Relaxed surfaces of Zr8N6O3 (R-3m)

Miller indices refer to the conventional cell with roughly a = 3.2 Å, c = 67.7 Å. A slab's termination, or an adsorbate's site, needn't be the most stable one. Unless it was free, the lattice is the bulk crystal's, which may come from another functional.

A (0001) slab with H added as an adsorbate (HN24O12Zr32), relaxed in r2SCAN with the first 36 atoms held:
69
Lattice="6.4345 0 0 -3.2172 5.5724 0 0 0 35.9882" pbc="T T F"
O 0 0 6.238
O 3.217 0 6.238
O -1.609 2.786 6.238
O 1.609 2.786 6.238
Zr 1.609 0.929 7.216
Zr 4.826 0.929 7.216
Zr 0 3.715 7.216
Zr 3.217 3.715 7.216
N 0 1.857 8.479
N 3.217 1.857 8.479
N -1.609 4.644 8.479
N 1.609 4.644 8.479
Zr 0 0 9.925
Zr 3.217 0 9.925
Zr -1.609 2.786 9.925
Zr 1.609 2.786 9.925
N 0 1.857 11.351
N 3.217 1.857 11.351
N -1.609 4.644 11.351
N 1.609 4.644 11.351
Zr 1.609 0.929 12.62
Zr 4.826 0.929 12.62
Zr 0 3.715 12.62
Zr 3.217 3.715 12.62
N 0 0 13.918
N 3.217 0 13.918
N -1.609 2.786 13.918
N 1.609 2.786 13.918
Zr 0 1.857 15.273
Zr 3.217 1.857 15.273
Zr -1.609 4.644 15.273
Zr 1.609 4.644 15.273
O 0 0 16.744
O 3.217 0 16.744
O -1.609 2.786 16.744
O 1.609 2.786 16.744
Zr 1.609 0.928 18.219
Zr 4.825 0.928 18.219
Zr 0 3.716 18.219
Zr 3.217 3.715 18.22
N 3.217 0 19.563
N 1.61 2.787 19.566
N 4.825 2.787 19.566
N 3.217 5.571 19.566
Zr 0 1.857 20.874
Zr 3.217 1.861 20.885
Zr -1.612 4.642 20.885
Zr 1.612 4.642 20.885
N 1.602 0.932 22.128
N 4.832 0.932 22.128
N 0 3.708 22.128
N 3.217 3.715 22.132
Zr 3.217 0 23.504
Zr 0 0.028 23.584
Zr -1.584 2.772 23.584
Zr 1.584 2.772 23.584
N 1.669 0.894 24.931
N 4.765 0.894 24.931
N 0 3.785 24.931
N 3.217 3.715 24.983
Zr 3.217 1.825 26.17
Zr -1.58 4.66 26.17
Zr 1.58 4.66 26.17
O 3.217 0 27.23
O 1.645 2.807 27.344
O 4.79 2.807 27.344
O 3.217 5.531 27.344
Zr 0 1.857 27.897
H 0 1.857 29.751

A (0001) slab with H added as an adsorbate (HN24O12Zr32), relaxed in r2SCAN with the first 36 atoms held:
69
Lattice="6.4345 0 0 -3.2172 5.5724 0 0 0 35.9882" pbc="T T F"
O 0 0 6.238
O 3.217 0 6.238
O -1.609 2.786 6.238
O 1.609 2.786 6.238
Zr 1.609 0.929 7.216
Zr 4.826 0.929 7.216
Zr 0 3.715 7.216
Zr 3.217 3.715 7.216
N 0 1.857 8.479
N 3.217 1.857 8.479
N -1.609 4.644 8.479
N 1.609 4.644 8.479
Zr 0 0 9.925
Zr 3.217 0 9.925
Zr -1.609 2.786 9.925
Zr 1.609 2.786 9.925
N 0 1.857 11.351
N 3.217 1.857 11.351
N -1.609 4.644 11.351
N 1.609 4.644 11.351
Zr 1.609 0.929 12.62
Zr 4.826 0.929 12.62
Zr 0 3.715 12.62
Zr 3.217 3.715 12.62
N 0 0 13.918
N 3.217 0 13.918
N -1.609 2.786 13.918
N 1.609 2.786 13.918
Zr 0 1.857 15.273
Zr 3.217 1.857 15.273
Zr -1.609 4.644 15.273
Zr 1.609 4.644 15.273
O 0 0 16.744
O 3.217 0 16.744
O -1.609 2.786 16.744
O 1.609 2.786 16.744
Zr 1.611 0.93 18.212
Zr 4.824 0.93 18.212
Zr 0 3.715 18.211
Zr 3.217 3.713 18.212
N 0 0 19.563
N 3.217 0 19.558
N -1.608 2.786 19.558
N 1.608 2.786 19.558
Zr 0 1.857 20.849
Zr -1.609 4.644 20.849
Zr 1.609 4.644 20.849
Zr 3.217 1.857 20.86
N 0 3.715 22.143
N 1.605 0.927 22.154
N 4.83 0.927 22.154
N 3.217 3.719 22.154
Zr 0 0 23.575
Zr 3.217 0.004 23.578
Zr 1.612 2.784 23.578
Zr 4.822 2.784 23.578
N 1.62 0.935 25.017
N 4.814 0.935 25.017
N 0 3.715 24.983
N 3.217 3.702 25.017
Zr 0 1.901 26.203
Zr -1.571 4.622 26.203
Zr 1.571 4.622 26.203
Zr 3.217 1.857 26.303
O -1.604 2.789 27.278
O 1.604 2.789 27.278
O 0 5.567 27.278
O 0 0 27.46
H 0 0 28.423
